Relaxed surfaces of NdRu2B2 (Fddd)

Miller indices refer to the conventional cell with roughly a = 6.5 Å, b = 9.4 Å, c = 10.0 Å. A slab's termination, or an adsorbate's site, needn't be the most stable one. Unless it was free, the lattice is the bulk crystal's, which may come from another functional.

A (111) slab (12 B, 6 Nd and 12 Ru atoms), relaxed in r2SCAN:
30
Lattice="5.6009 0 0 -1.8943 5.645 0 0 0 28.3885" pbc="T T F"
Nd 4.28 1.092 7.896
B 2.841 3.456 8.291
Ru 1.451 1.978 8.39
Ru -1.247 4.306 9.346
B 2.011 0.301 9.362
Ru 1.538 4.445 9.539
B 0.089 2.81 9.769
Ru 0.501 0.999 10.769
B 2.97 4.964 10.938
Nd 3.307 2.095 11.276
Nd 0.501 4.274 12.426
B 0.956 1.254 12.77
Ru 3.296 5.245 12.98
B 3.744 3.464 13.925
Ru 2.385 1.811 14.154
Ru -0.409 2.016 14.235
B 3.833 0.363 14.464
Ru 2.387 4.227 15.408
B 1.02 2.573 15.618
Nd -0.419 5.198 15.963
Nd 4.271 1.732 17.112
B 2.712 4.508 17.45
Ru 1.475 2.828 17.62
B 1.887 1.017 18.62
Ru -1.456 5.027 18.849
B -0.035 3.526 19.027
Ru 1.329 5.166 19.042
Ru 0.526 1.849 19.999
B 4.736 0.371 20.098
Nd 3.297 2.735 20.492

A (110) slab (16 B, 8 Nd and 16 Ru atoms), relaxed in r2SCAN:
40
Lattice="5.6009 0 0 0 9.9689 0 0 0 25.401" pbc="T T F"
B 1.84 1.347 8.133
B 4.641 8.622 8.133
Ru 3.34 0.116 8.737
Nd 3.346 3.625 8.678
Nd 0.546 6.344 8.678
Ru 0.539 9.853 8.737
Ru 0.477 2.664 8.827
Ru 3.278 7.304 8.827
B 4.769 1.215 9.736
B 1.968 8.754 9.736
B 1.067 3.694 10.454
B 3.868 6.275 10.454
Ru 2.544 4.864 11.29
Ru 5.345 5.105 11.29
Nd 2.365 1.213 11.374
Ru 5.172 2.391 11.408
Ru 2.372 7.578 11.408
Nd 5.166 8.756 11.374
B 3.915 3.787 12.357
B 1.114 6.182 12.357
B 5.557 1.197 13.044
B 2.756 8.772 13.044
Ru 4.299 2.593 13.993
Nd 1.505 3.771 14.027
Nd 4.306 6.197 14.027
Ru 1.499 7.376 13.993
Ru 1.326 0.12 14.111
Ru 4.127 9.849 14.111
B 2.803 1.291 14.947
B 0.003 8.678 14.947
B 4.703 3.769 15.665
B 1.902 6.199 15.665
Ru 3.393 2.32 16.574
Ru 0.593 7.649 16.574
Nd 0.524 1.36 16.723
Ru 0.531 4.869 16.664
Ru 3.331 5.1 16.664
Nd 3.325 8.609 16.723
B 2.03 3.638 17.268
B 4.831 6.331 17.268

A (101) slab (16 B, 8 Nd and 16 Ru atoms), relaxed in r2SCAN:
40
Lattice="5.9544 0 0 0 9.1128 0 0 0 25.1908" pbc="T T F"
Ru 4.419 0.984 7.77
Ru 1.442 8.129 7.77
B 2.615 0.543 8.56
B 5.593 8.57 8.56
B 5.26 2.576 8.665
Nd 2.611 3.331 8.668
Nd 5.588 5.782 8.668
B 2.283 6.537 8.665
Ru 0.748 1.196 9.256
Ru 3.725 7.917 9.256
Ru 5.661 3.478 10.463
Ru 2.684 5.634 10.463
Nd 3.914 1.12 11.188
B 0.916 1.815 11.219
B 3.893 7.298 11.219
Nd 0.937 7.993 11.188
B 3.846 3.991 11.279
B 0.869 5.122 11.279
Ru 1.996 3.434 12.002
Ru 4.973 5.679 12.002
Ru 1.003 1.122 13.189
Ru 3.98 7.99 13.189
B 5.108 0.566 13.912
B 2.131 8.547 13.912
B 2.084 2.742 13.972
Nd 5.04 3.437 14.003
Nd 2.063 5.676 14.003
B 5.061 6.371 13.972
Ru 3.293 1.078 14.727
Ru 0.316 8.035 14.727
Ru 2.252 3.361 15.934
Ru 5.229 5.752 15.934
Nd 0.388 1.225 16.523
B 3.694 1.98 16.526
B 0.717 7.132 16.526
Nd 3.366 7.887 16.523
B 0.384 4.014 16.631
B 3.361 5.099 16.631
Ru 4.535 3.572 17.421
Ru 1.557 5.54 17.421

A (010) slab (12 B, 6 Nd and 12 Ru atoms), relaxed in r2SCAN:
30
Lattice="5.9544 0 0 -2.3907 5.4534 0 0 0 28.1459" pbc="T T F"
B 4.466 0 8.054
Ru 0.34 0.721 8.413
Nd 3.27 2.727 8.386
Ru 0.247 4.733 8.413
B 0.293 2.727 8.936
B 1.489 0 10.045
Ru 1.439 2.002 10.612
Ru -0.852 3.451 10.612
Nd 4.466 0 10.719
B 3.27 2.727 11.255
B 0.293 2.727 12.297
Ru 4.409 1.988 12.928
Ru 2.131 3.466 12.928
Nd 1.489 0 12.962
B 4.466 0 13.56
B 3.27 2.727 14.586
Ru 3.327 0.739 15.218
Nd 0.293 2.727 15.184
Ru 3.214 4.715 15.218
B 1.489 0 15.849
B 4.466 0 16.891
Nd 3.27 2.727 17.427
Ru 0.343 0.725 17.534
Ru 0.243 4.729 17.534
B 0.293 2.727 18.101
B 1.489 0 19.21
Ru 1.442 2.006 19.732
Ru -0.856 3.447 19.732
Nd 4.466 0 19.76
B 3.27 2.727 20.092
